Relaxed point defects in NiSb23O37H5 (P1)

Each is one defect in a periodic cell, named by the atoms that it adds and removes. Nearby atoms may have rearranged, and its site needn't be the most stable one. Unless it was free, the lattice is the bulk crystal's, which may come from another functional.

Sb in place of one H atom (H9Ni2O74Sb47, charge -2), loosely relaxed in r2SCAN+rVV10:
132
Lattice="-7.7461 -11.082 -0.0222 3.8555 -5.5059 11.7497 -7.7733 11.1014 0.0639" pbc="T T T"
O -7.771 -2.121 0.022
Sb -13.709 1.168 0.042
Sb -5.889 1.212 0.068
H -3.073 -0.925 0.361
H -10.886 -0.96 0.553
H -4.952 -1.937 0.826
H -12.722 -1.95 0.867
O -1.435 -0.223 0.869
O -2.304 -2.882 1.114
O -12.819 -2.833 1.294
O -5.112 -2.764 1.343
O -14.215 -0.102 1.435
O -9.3 0.004 1.42
H -3.198 -3.014 1.496
O -10.128 -2.887 1.494
O -6.367 -0.046 1.494
H -11.107 -2.925 1.645
Sb -0.139 -1.571 1.57
Sb -7.861 -1.273 1.847
Sb -7.777 -7.015 2.162
Sb -3.799 -6.727 2.217
Sb -7.735 4.09 2.154
Sb -3.866 4.252 2.167
H -4.392 -1.161 2.445
O -9.2 -8.333 2.523
O -6.272 -8.248 2.508
O -10.13 -5.559 2.516
O -5.295 -5.438 2.49
O -9.226 2.801 2.472
O -6.283 2.763 2.471
O -5.332 5.58 2.468
O -2.351 -5.466 2.639
H -13.222 -0.737 2.602
O -3.822 -0.482 2.839
H -12.332 -1.882 3.238
O -12.847 -1.083 3.448
Sb -2.11 -1.252 3.622
O -11.639 -3.494 3.927
O -7.791 0.676 3.908
Sb -9.599 1.502 3.937
O -7.701 -6.137 3.97
Sb -9.807 -4.215 3.951
Sb -5.937 1.468 3.968
O -3.938 3.58 4.023
O -7.659 4.821 3.981
Sb -5.718 6.803 4.005
Sb -5.86 -9.411 4.081
O -3.902 -7.536 4.051
Sb -5.706 -4.269 4.06
O -3.893 -3.584 4.144
O -7.681 -10.128 4.224
Sb -1.999 -4.217 4.197
Sb -1.843 1.608 4.189
O -9.231 2.783 5.395
O -6.224 -8.106 5.548
O -10.158 -5.458 5.476
O -6.351 2.735 5.464
O -5.322 5.565 5.519
O -9.159 -8.066 5.585
O -5.374 -5.549 5.568
O -2.44 -5.606 5.66
Sb -7.782 4.066 5.814
Sb -3.926 -6.868 5.917
Sb -7.687 -6.792 5.862
Sb -3.828 4.285 5.85
Sb -3.955 -1.5 6.034
Sb 0.03 -0.986 5.954
Sb -11.608 -1.326 6.06
Sb -7.8 -1.204 6.053
O -6.167 -10.883 6.427
O -5.456 -2.805 6.448
O -13.058 -2.649 6.35
O -10.112 -2.647 6.367
O -9.262 0.117 6.428
O -6.349 0.105 6.409
O -2.496 -2.816 6.453
O -1.418 0.276 6.488
Sb 2.074 -3.979 7.747
Sb -1.882 -9.707 7.816
O -11.602 -4.687 7.816
Sb -9.773 -3.947 7.828
O 0.012 -1.868 7.768
Sb -5.955 1.456 7.778
O -7.821 2.193 7.83
Ni -3.895 2.821 7.796
O -3.826 -11.742 7.862
Sb -5.859 -9.63 7.908
Ni -3.855 -8.262 7.919
Sb -2.085 -4.067 7.904
O -7.789 -1.966 7.88
O -3.868 -0.723 7.881
O -7.69 -8.826 7.955
O -3.921 -4.807 7.997
Sb -5.746 -4.047 7.953
Sb -1.812 1.514 7.95
O -5.324 -13.801 9.253
O -6.253 -10.953 9.326
O -10.115 -2.697 9.34
O -9.253 0.12 9.341
O -6.321 0.16 9.259
O -5.357 -2.727 9.413
O -2.362 -2.736 9.382
O -1.466 0.141 9.363
Sb 0.009 -1.205 9.612
Sb -3.829 -12.545 9.667
Sb -3.837 -1.445 9.698
Sb -7.762 -1.164 9.69
Sb -3.939 4.276 9.718
Sb -0.093 -7.025 9.754
Sb -7.732 -7.01 9.884
Sb -3.894 -6.853 9.939
O 2.369 -5.492 9.914
O -6.373 2.807 10.088
O -9.154 -8.341 10.241
O -1.501 -8.329 10.267
O -10.201 -5.597 10.257
O -2.418 -5.585 10.325
O -5.347 -5.55 10.322
O -6.268 -8.257 10.358
Sb -5.844 1.459 11.442
O -4.006 3.278 11.41
Sb 2.093 -4.214 11.473
O -3.842 -14.517 11.596
O 0.076 -10.435 11.644
O -0.062 -6.28 11.616
O -7.679 -10.465 11.747
Sb -1.748 -9.658 11.73
Sb -5.866 -9.641 11.721
Sb -5.666 -4.148 11.725
Sb -1.771 1.403 11.693
O -7.826 -6.258 11.767
O -3.835 -3.438 11.766

Sb in place of one H atom (H9Ni2O74Sb47, charge +1, atomic moments summing to 0.5 μB), loosely relaxed in r2SCAN+rVV10:
132
Lattice="-7.7461 -11.082 -0.0222 3.8555 -5.5059 11.7497 -7.7733 11.1014 0.0639" pbc="T T T"
O -11.574 -4.856 0.061
Sb -1.792 1.126 0.075
Sb -9.897 7.148 0.065
H -3.436 -1.26 0.396
H -10.867 -1.023 0.528
H -12.623 -1.964 0.852
H -5.709 -2.016 0.869
O -5.436 -2.905 1.198
O -3.027 -2.589 1.207
H -4.379 -2.837 1.272
O -13.122 -2.704 1.304
O -6.393 -0.225 1.331
O -10.076 -2.774 1.363
O -9.326 0.076 1.354
O -1.372 -0.241 1.489
O -13.956 0.068 1.489
Sb -8.037 -1.305 1.794
Sb -7.466 9.67 1.808
H -10.867 -2.994 1.892
H -4.934 -0.717 2.139
Sb -7.732 4.047 2.144
Sb -7.751 -6.963 2.161
Sb -3.861 -6.831 2.187
Sb -3.848 4.258 2.221
H -12.414 -0.598 2.368
O -9.18 -8.3 2.502
O -6.259 -8.226 2.508
O -2.333 -5.571 2.495
O -9.213 2.78 2.501
O -6.28 2.756 2.519
O -10.11 -5.545 2.554
O -5.247 -5.47 2.55
O -5.322 5.55 2.572
O -4.323 -0.797 2.902
Sb -2.61 -1.741 3.025
O -11.778 -0.843 3.065
H -11.822 -1.81 3.181
O -11.519 -3.487 3.902
O -3.593 -3.485 3.896
O -7.72 -10.317 4.033
Sb -5.895 -9.525 3.988
O -3.833 -7.612 4.025
O -7.775 -6.137 3.983
Sb -5.51 -4.147 3.989
O -7.755 0.685 3.97
Sb -9.589 1.485 3.966
Sb -5.919 1.496 4.032
Sb -1.803 1.548 4.048
O -7.847 4.852 4.002
Sb -1.692 -4.529 4.056
Sb -9.702 -4.321 4.068
O -3.838 3.482 4.064
Sb -5.601 6.851 4.051
O -6.243 -8.175 5.421
O -6.282 2.853 5.435
O -9.173 -8.227 5.469
O -2.382 -5.662 5.543
O -5.245 -5.448 5.471
O -9.175 2.715 5.501
O -5.288 5.561 5.532
O -10.149 -5.55 5.559
Sb -7.725 -6.923 5.823
Sb -3.922 -6.873 5.858
Sb -7.769 4.065 5.878
Sb -3.869 4.223 5.891
Sb -0.001 -1.132 6.039
Sb -11.6 -1.379 6.123
Sb -3.804 -1.291 6.148
Sb -7.71 -1.153 6.058
O -6.249 -10.949 6.425
O -13.065 -2.725 6.395
O -10.137 -2.712 6.435
O -5.284 -2.63 6.381
O -2.367 -2.634 6.443
O -9.237 0.079 6.462
O -1.491 0.142 6.468
O -6.271 0.17 6.463
Sb -1.826 -9.625 7.719
Sb 2.06 -4.024 7.826
Sb -5.662 -3.945 7.829
O -3.853 -11.784 7.916
Sb -5.882 -9.678 7.883
O -7.722 -8.885 7.862
Ni -3.876 -8.268 7.864
O -3.848 -4.7 7.887
Sb -9.789 -3.992 7.907
Sb -2.017 -3.955 7.874
O -7.723 -1.909 7.892
O 0.022 -1.947 7.855
Sb -5.882 1.448 7.924
Sb -1.827 1.444 7.93
O -7.743 2.222 7.862
Ni -3.87 2.842 7.909
O -11.621 -4.746 7.951
O -3.855 -0.606 7.991
O -5.4 -13.825 9.309
O -6.263 -10.967 9.343
O -10.156 -2.717 9.408
O -5.33 -2.696 9.373
O -2.338 -2.686 9.391
O -1.441 0.134 9.378
O -6.238 0.163 9.388
O -9.159 0.253 9.37
Sb -3.913 -12.592 9.717
Sb -0.034 -6.953 9.733
Sb -7.698 -1.154 9.705
Sb 0.015 -1.225 9.684
Sb -3.832 -1.436 9.787
Sb -7.763 -6.999 9.86
Sb -3.926 -6.831 9.871
Sb -3.869 4.287 9.892
O -9.206 -8.323 10.229
O -6.297 -8.281 10.24
O -1.508 -8.219 10.202
O -2.452 -5.552 10.226
O 2.439 -5.562 10.245
O -5.381 -5.519 10.227
O -10.116 -5.57 10.31
O -6.392 2.837 10.277
Sb -1.876 -9.814 11.29
O -0.003 -6.092 11.544
Sb -5.881 -9.617 11.637
Sb -5.698 -4.123 11.635
O -3.88 -14.613 11.725
O -0.036 -10.41 11.679
O -4.007 -7.635 11.698
Sb -9.802 -4.187 11.733
O -3.857 -3.43 11.739
Sb -1.814 1.43 11.682
O -3.922 3.456 11.709
O -7.825 -6.339 11.763
Sb -2.072 -4.326 11.762

Sb in place of one H atom (H9Ni2O74Sb47, charge +3, atomic moments summing to 0.5 μB), loosely relaxed in r2SCAN+rVV10:
132
Lattice="-7.7461 -11.082 -0.0222 3.8555 -5.5059 11.7497 -7.7733 11.1014 0.0639" pbc="T T T"
Sb -5.706 -4.167 0.016
O -7.849 -2.153 0.021
Sb -5.853 1.156 0.029
Sb -2.016 -1.476 0.082
H -10.855 -0.94 0.549
H -12.884 -1.939 0.919
H -5.238 -1.914 1.039
O -1.339 -0.049 1.295
O -2.317 -2.902 1.382
O -13.016 -2.805 1.366
O -5.106 -2.831 1.365
O -6.275 -0.17 1.446
O -9.275 0.048 1.385
H -3.298 -2.95 1.538
O -10.237 -2.834 1.496
O -13.923 0.14 1.469
H -11.204 -2.904 1.681
Sb -7.902 -1.268 1.84
Sb -7.774 -6.889 2.131
Sb -3.875 -6.79 2.134
Sb -7.77 4.085 2.148
Sb -3.913 4.226 2.19
O -9.208 -8.244 2.42
Sb 0.217 -0.828 2.402
H -4.591 -0.6 2.361
O -6.266 -8.141 2.464
O -2.384 -5.566 2.546
O -10.207 -5.547 2.515
O -5.294 -5.423 2.464
O -9.244 2.79 2.464
O -6.305 2.783 2.535
O -5.368 5.559 2.496
H -12.628 -0.662 2.583
O -3.758 -0.825 2.814
H -3.874 -1.745 3.127
H -12.348 -1.972 3.418
O -12.806 -1.095 3.44
O -7.691 -10.334 3.691
O -7.783 0.677 3.925
Sb -9.602 1.487 3.919
Sb -1.871 1.584 3.916
Sb -5.738 -9.303 3.965
O -4.001 -7.591 4.017
O -7.765 -6.103 3.953
Sb -2 -4.259 3.979
Sb -9.858 -4.228 3.964
Sb -5.635 -4.178 3.99
O -11.709 -3.503 3.987
O -3.8 -3.43 3.965
Sb -5.959 1.498 4.011
O -3.901 3.462 4.049
O -7.709 4.867 3.987
Sb -5.777 6.75 4.032
O -9.175 -8.272 5.371
O -9.269 2.789 5.382
O -6.361 -8.211 5.454
O -2.374 -5.567 5.458
O -10.167 -5.54 5.467
O -5.306 -5.491 5.468
O -6.381 2.728 5.544
O -5.346 5.526 5.552
Sb -7.804 -6.892 5.778
Sb -7.845 4.089 5.816
Sb -3.871 -6.797 5.862
Sb -3.862 4.248 5.871
Sb -3.823 -1.408 6.05
Sb -7.771 -1.182 6.011
Sb -11.604 -1.39 6.074
Sb 0.072 -1.215 6.092
O -6.254 -10.934 6.379
O -10.125 -2.704 6.378
O -5.307 -2.707 6.364
O -2.32 -2.697 6.369
O -9.262 0.099 6.41
O -6.299 0.109 6.426
O -1.428 0.093 6.369
O -13.104 -2.673 6.459
Sb -5.994 1.523 7.734
Sb -1.928 -9.734 7.793
Sb -5.945 -9.646 7.837
Ni -3.914 -8.261 7.847
O -3.814 -4.76 7.84
Sb 2.123 -4.055 7.798
Sb -9.745 -3.988 7.829
Sb -5.644 -4.006 7.826
Sb -1.989 -3.998 7.824
O -7.724 -1.975 7.825
Sb -1.867 1.367 7.792
Ni -3.871 2.8 7.843
O -3.876 -11.788 7.856
O -7.798 -8.886 7.891
O -11.57 -4.754 7.888
O 0.06 -1.962 7.911
O -3.819 -0.686 7.896
O -7.863 2.192 7.905
O -6.258 -10.951 9.298
O -10.041 -2.693 9.35
O -5.296 -2.743 9.342
O -9.339 0.033 9.3
O -6.407 0.24 9.332
O -1.491 0.159 9.328
O -5.186 -13.972 9.442
O -2.303 -2.752 9.354
Sb -7.839 -1.265 9.649
Sb -3.717 -12.477 9.669
Sb -0.364 -6.999 9.701
Sb -3.789 -1.491 9.701
Sb -0.011 -1.124 9.712
Sb -7.731 -6.941 9.902
Sb -3.934 -6.909 9.924
Sb -3.499 4.112 9.868
O -1.642 -8.375 10.264
O -6.36 -8.272 10.332
O -2.373 -5.696 10.309
O -10.036 -5.482 10.278
O -5.339 -5.547 10.255
O -9.391 -8.114 10.354
O 2.539 -5.636 10.387
O -6.537 2.933 10.411
Sb -5.911 0.793 11.317
Sb 2.236 -3.887 11.385
O 0.07 -6.177 11.531
O -3.686 -14.397 11.693
O -0.066 -10.53 11.674
O -7.792 -10.38 11.693
Sb -5.947 -9.6 11.746
Sb -9.666 -4.152 11.735
Sb -5.634 -4.126 11.661
O -3.78 -3.48 11.722
Sb -1.881 1.439 11.741
O -4.042 3.505 11.69
O -7.802 -6.221 11.777

Sb in place of one H atom (H9Ni2O74Sb47, charge -1, atomic moments summing to 0.6 μB), relaxed in r2SCAN+rVV10:
132
Lattice="-7.7461 -11.082 -0.0222 3.8555 -5.5059 11.7497 -7.7733 11.1014 0.0639" pbc="T T T"
Sb -5.902 1.218 0.06
H -3.096 -0.886 0.398
H -10.898 -0.963 0.55
H -4.961 -1.912 0.81
H -12.735 -1.955 0.866
O -1.471 -0.148 0.972
O -2.308 -2.938 1.217
O -12.845 -2.834 1.298
O -5.123 -2.747 1.319
O -14.205 -0.072 1.424
O -9.321 -0.012 1.41
H -3.249 -2.998 1.492
O -10.132 -2.871 1.478
O -6.409 -0.022 1.487
H -11.106 -2.927 1.644
Sb -0.138 -1.51 1.586
Sb -7.873 -1.281 1.825
Sb -7.736 -6.946 2.132
Sb -3.875 -6.819 2.169
Sb -7.77 4.081 2.156
Sb -3.869 4.27 2.174
O -9.185 -8.261 2.461
O -6.266 -8.221 2.497
O -2.352 -5.608 2.542
O -10.129 -5.544 2.515
O -5.299 -5.461 2.476
H -4.445 -1.472 2.53
O -9.231 2.758 2.459
O -6.299 2.783 2.491
O -5.324 5.589 2.505
H -13.159 -0.743 2.561
O -4.002 -0.714 2.947
H -12.25 -1.86 3.217
O -12.777 -1.065 3.41
Sb -2.207 -1.251 3.674
O -11.609 -3.474 3.944
O -7.795 0.662 3.933
Sb -9.608 1.486 3.946
Sb -5.898 -9.46 4.035
O -3.889 -7.58 4.02
O -7.712 -6.112 3.953
Sb -1.963 -4.376 4.05
Sb -9.784 -4.222 3.962
Sb -5.628 -4.231 4.026
O -3.785 -3.593 3.992
Sb -5.949 1.459 3.953
O -3.865 3.537 4.026
O -7.754 4.848 3.989
Sb -5.686 6.84 4.019
O -7.733 -10.184 4.09
Sb -1.82 1.678 4.078
O -6.339 2.75 5.433
O -9.238 2.779 5.402
O -9.171 -8.094 5.497
O -6.255 -8.139 5.489
O -10.149 -5.474 5.481
O -5.32 -5.538 5.508
O -5.316 5.553 5.5
O -2.397 -5.612 5.564
Sb -7.694 -6.817 5.822
Sb -7.773 4.05 5.822
Sb -3.894 -6.875 5.868
Sb -3.832 4.28 5.853
Sb -7.793 -1.184 6.049
Sb -0.014 -1.059 6.045
Sb -11.608 -1.339 6.057
Sb -3.908 -1.374 6.162
O -6.234 -10.889 6.41
O -5.365 -2.769 6.415
O -13.066 -2.66 6.357
O -10.111 -2.65 6.37
O -9.264 0.119 6.43
O -6.343 0.118 6.437
O -2.457 -2.711 6.534
O -1.45 0.237 6.529
Sb -1.878 -9.694 7.81
O -11.597 -4.696 7.825
Sb 2.082 -3.981 7.77
Sb -9.767 -3.95 7.83
Sb -5.953 1.456 7.819
O -7.814 2.206 7.836
Ni -3.894 2.83 7.816
O -3.843 -11.736 7.852
Sb -5.88 -9.627 7.877
O -7.714 -8.826 7.929
Ni -3.865 -8.25 7.887
Sb -5.704 -4.017 7.911
Sb -2.054 -4.008 7.936
O -7.764 -1.962 7.872
O 0.023 -1.896 7.851
O -3.88 -4.784 7.97
O -3.856 -0.658 8.028
Sb -1.828 1.491 7.989
O -5.307 -13.8 9.266
O -6.241 -10.934 9.321
O -10.103 -2.684 9.333
O -9.263 0.125 9.335
O -6.341 0.178 9.3
O -5.35 -2.725 9.403
O -1.445 0.148 9.413
O -2.346 -2.732 9.454
Sb -3.817 -12.528 9.66
Sb -7.775 -1.17 9.684
Sb 0.04 -1.18 9.683
Sb -3.93 4.286 9.747
Sb -0.083 -7.008 9.774
Sb -3.843 -1.473 9.812
Sb -7.741 -7.002 9.876
Sb -3.899 -6.838 9.916
O 2.384 -5.488 9.967
O -9.169 -8.336 10.236
O -1.498 -8.319 10.248
O -10.184 -5.581 10.246
O -6.375 2.821 10.153
O -6.278 -8.255 10.334
O -2.415 -5.583 10.315
O -5.353 -5.542 10.299
Sb 2.103 -4.178 11.487
Sb -5.872 1.445 11.486
O -3.996 3.342 11.473
O -3.826 -14.501 11.601
O -0.081 -6.269 11.642
O -7.677 -10.456 11.746
O 0.053 -10.436 11.66
Sb -5.863 -9.621 11.708
Sb -1.767 -9.644 11.703
O -3.922 -7.628 11.744
Sb -5.683 -4.161 11.723
O -3.854 -3.434 11.748
Sb -1.774 1.401 11.688
O -7.836 -6.259 11.76
Sb -9.836 -4.316 11.771

O in place of one Sb atom (H10Ni2O75Sb45, charge +1), loosely relaxed in r2SCAN+rVV10:
132
Lattice="-7.7461 -11.082 -0.0222 3.8555 -5.5059 11.7497 -7.7733 11.1014 0.0639" pbc="T T T"
O -7.666 -8.898 0.034
O -11.581 -4.907 0.021
H -3.231 -1.481 0.082
O -11.678 -0.739 0.061
Sb -13.633 1.378 0.225
H -10.875 -0.919 0.599
O -2.37 -2.617 0.745
H -12.766 -1.94 0.946
H -5.246 -1.96 1.029
H -3.166 -2.931 1.242
O -9.275 0.066 1.334
O -5.15 -2.866 1.388
O -12.951 -2.801 1.391
O -6.306 -0.124 1.368
O -1.448 0.096 1.425
O -10.122 -2.883 1.499
O -14.075 0.017 1.586
H -11.089 -2.908 1.683
Sb -7.909 -1.256 1.784
Sb -0.093 -1.248 1.794
Sb -7.797 -6.984 2.174
Sb -3.809 -6.803 2.178
Sb -7.78 4.149 2.206
H -4.746 -0.629 2.307
Sb -3.94 4.223 2.292
O -5.269 -5.461 2.435
O -9.256 -8.291 2.52
O -6.32 -8.277 2.491
O -2.367 -5.489 2.53
H -12.6 -0.66 2.457
O -9.281 2.866 2.487
O -10.2 -5.602 2.62
O -6.337 2.829 2.569
O -5.364 5.563 2.627
O -4.036 -0.825 2.943
H -3.989 -1.796 3.012
O -11.943 -0.882 3.145
H -11.897 -1.854 3.194
Sb -5.628 -4.208 3.946
O -7.841 0.689 3.864
Sb -9.667 1.504 3.9
O -7.772 -10.369 3.983
Sb -5.948 -9.553 3.991
O -3.905 -7.579 4.004
O -7.788 -6.193 4.003
O -3.793 -3.457 3.969
Sb -6.009 1.465 3.975
Sb -1.858 1.48 4.012
Sb -9.804 -4.308 4.056
Sb -1.999 -4.29 4.07
O -11.621 -3.523 4.068
O -3.958 3.431 4.148
O -7.759 4.865 4.067
Sb -5.695 6.789 4.157
O -6.349 -8.256 5.439
O -5.32 -5.504 5.434
O -9.282 2.753 5.413
O -9.3 -8.27 5.487
O -2.391 -5.607 5.506
O -10.166 -5.585 5.585
O -6.402 2.677 5.555
O -5.327 5.482 5.63
Sb -7.804 -6.978 5.838
Sb -3.922 -6.835 5.841
Sb -7.868 4.048 5.894
Sb -3.86 4.212 5.94
Sb -3.807 -1.456 6.033
Sb -7.886 -1.278 6.016
Sb -11.645 -1.437 6.115
Sb 0.037 -1.214 6.075
O -6.367 0.019 6.276
O -6.238 -10.988 6.41
O -2.354 -2.776 6.412
O -5.334 -2.709 6.357
O -9.313 0.073 6.369
O -1.446 0.066 6.446
O -13.074 -2.776 6.501
O -10.123 -2.711 6.478
Sb -6.128 1.423 7.592
Sb -1.957 -9.717 7.719
Ni -3.912 -8.254 7.846
O -3.885 -4.778 7.821
Sb -5.697 -3.997 7.822
O -7.905 2.178 7.784
O -3.839 -11.743 7.877
Sb -5.905 -9.676 7.851
O -7.746 -8.926 7.864
Sb -2.041 -4.065 7.918
O 0.053 -1.988 7.897
O -7.769 -1.934 7.87
O -3.839 -0.659 7.862
Sb -1.83 1.352 7.899
O -11.556 -4.753 8.039
Sb 2.099 -4.035 7.98
Sb -9.732 -3.938 7.993
Ni -4.373 2.973 8.223
O -6.329 0.233 9.183
O -6.25 -10.958 9.326
O -5.31 -2.731 9.33
O -9.274 0.19 9.301
O -5.3 -13.767 9.389
O -2.351 -2.717 9.36
O -10.084 -2.617 9.441
O -1.453 0.087 9.382
Sb -3.827 -12.464 9.717
Sb -3.829 -1.436 9.68
Sb 0.045 -1.208 9.709
Sb -7.779 -1.084 9.664
O -5.47 2.799 9.738
Sb -7.743 -6.957 9.932
Sb -3.9 -6.836 9.871
Sb -3.795 4.505 10.014
O -0.293 -7.391 10.194
O -5.396 -5.546 10.22
O -2.555 -5.441 10.179
O -6.323 -8.27 10.324
O -9.242 -8.249 10.277
O -1.576 -8.055 10.341
O 2.518 -5.376 10.289
O -10.035 -5.382 10.409
O -0.089 -6.487 11.304
Sb -5.712 1.515 11.276
O 0.151 -10.243 11.417
Sb -5.669 -4.123 11.615
Sb -5.895 -9.617 11.704
Sb -1.711 -9.641 11.651
O -3.956 -7.617 11.707
Sb -2.075 -4.289 11.697
O -3.842 -3.387 11.749
Sb -1.8 1.469 11.721
Sb 2.11 -4.094 11.756
O -3.793 3.615 11.759

O in place of one Sb atom (H10Ni2O75Sb45, charge +3), loosely relaxed in r2SCAN+rVV10:
132
Lattice="-7.7461 -11.082 -0.0222 3.8555 -5.5059 11.7497 -7.7733 11.1014 0.0639" pbc="T T T"
O -7.666 -8.891 0.031
O -11.564 -4.895 0.021
Sb -9.746 -4.078 0.02
Sb -1.752 1.439 0.023
Sb -5.54 -4.328 0.147
O -7.878 -2.1 0.064
O -11.711 -0.768 0.101
Sb -13.642 1.363 0.252
O -2.397 -2.571 0.639
H -10.894 -0.933 0.622
H -12.776 -1.955 0.94
H -5.229 -1.974 0.851
H -3.159 -2.869 1.171
O -12.987 -2.816 1.378
O -5.148 -2.814 1.352
O -6.337 -0.078 1.384
O -9.314 0.103 1.384
O -1.503 0.087 1.412
O -10.183 -2.858 1.547
O -14.159 -0.001 1.563
H -11.151 -2.931 1.72
Sb -0.164 -1.292 1.71
Sb -7.916 -1.183 1.875
Sb -3.696 -6.783 2.118
Sb -7.827 -6.999 2.178
O -5.167 -5.321 2.233
Sb -7.738 4.167 2.216
H -4.812 -0.628 2.296
Sb -3.932 4.207 2.303
O -9.262 -8.312 2.541
O -6.315 -8.247 2.509
O -2.285 -5.46 2.499
O -9.285 2.894 2.476
O -10.187 -5.62 2.638
H -12.938 -0.733 2.576
O -6.322 2.826 2.575
O -5.358 5.544 2.646
H -3.97 -1.75 2.981
O -4.146 -0.791 2.991
H -12.124 -1.907 3.254
O -12.448 -0.993 3.389
O -7.832 0.691 3.836
O -3.907 -7.488 3.95
Sb -5.56 -4.13 3.875
O -3.724 -3.422 3.901
Sb -9.657 1.503 3.876
Sb -5.901 -9.496 4.021
O -7.748 -6.197 3.999
Sb -1.929 -4.248 4.037
Sb -5.985 1.463 3.977
O -7.717 -10.312 4.059
Sb -9.804 -4.311 4.068
O -11.621 -3.542 4.091
Sb -1.822 1.479 4.063
O -7.739 4.852 4.089
O -3.947 3.408 4.162
Sb -5.696 6.767 4.177
O -5.283 -5.45 5.334
O -9.326 2.758 5.393
O -9.263 -8.247 5.524
O -6.25 -8.206 5.527
O -2.342 -5.553 5.477
O -10.147 -5.591 5.604
O -6.429 2.637 5.585
O -5.316 5.467 5.659
Sb -7.77 -6.941 5.844
Sb -3.883 -6.749 5.776
Sb -7.885 4.021 5.904
Sb -3.841 4.207 5.941
Sb -7.797 -1.36 5.99
Sb -3.765 -1.424 6.029
Sb -11.584 -1.459 6.093
Sb 0.105 -1.174 6.076
O -5.293 -2.696 6.322
O -9.247 -0.02 6.318
O -6.324 -0.026 6.273
O -6.165 -10.939 6.449
O -2.325 -2.766 6.399
O -10.102 -2.761 6.485
O -13.035 -2.749 6.52
O -1.384 0.099 6.471
Sb -6.148 1.385 7.597
Sb -1.953 -9.933 7.724
O -3.874 -4.809 7.775
Sb -5.68 -3.985 7.787
O -7.948 2.073 7.787
O -3.72 -11.685 7.87
Sb -5.919 -9.666 7.909
O -7.724 -8.895 7.899
Ni -3.826 -8.234 7.915
Sb -2.027 -4.074 7.881
O -7.718 -2.009 7.852
O 0.101 -1.954 7.899
O -3.788 -0.634 7.868
Sb -1.809 1.35 7.929
Sb -9.716 -3.984 7.998
Sb 2.103 -4.009 7.985
O -11.558 -4.792 8.093
Ni -4.378 2.937 8.223
O -6.315 0.181 9.188
O -5.294 -2.727 9.293
O -9.24 0.062 9.327
O -5.258 -13.728 9.365
O -6.209 -10.943 9.36
O -2.349 -2.757 9.352
O -10.043 -2.649 9.438
O -1.419 0.081 9.391
O -5.567 2.736 9.634
Sb -3.755 -12.473 9.723
Sb -3.806 -1.45 9.678
Sb -7.716 -1.19 9.661
Sb 0.079 -1.215 9.724
Sb -7.762 -6.945 9.958
Sb -4.039 -6.838 10.01
Sb -3.797 4.585 9.957
O -0.507 -7.55 10.104
O -2.636 -5.503 10.209
O -9.215 -8.288 10.254
O -6.266 -8.231 10.331
O -1.698 -8.223 10.286
O -5.476 -5.511 10.269
O 2.475 -5.358 10.288
O -10.016 -5.375 10.401
O -0.306 -6.572 11.184
Sb -5.73 1.515 11.237
O 0.167 -10.312 11.454
H 0.516 -6.98 11.594
Sb -2.098 -4.292 11.67
Sb -5.69 -4.074 11.674
O -3.856 -3.371 11.74
Sb -1.798 1.447 11.71
O -3.832 3.613 11.666
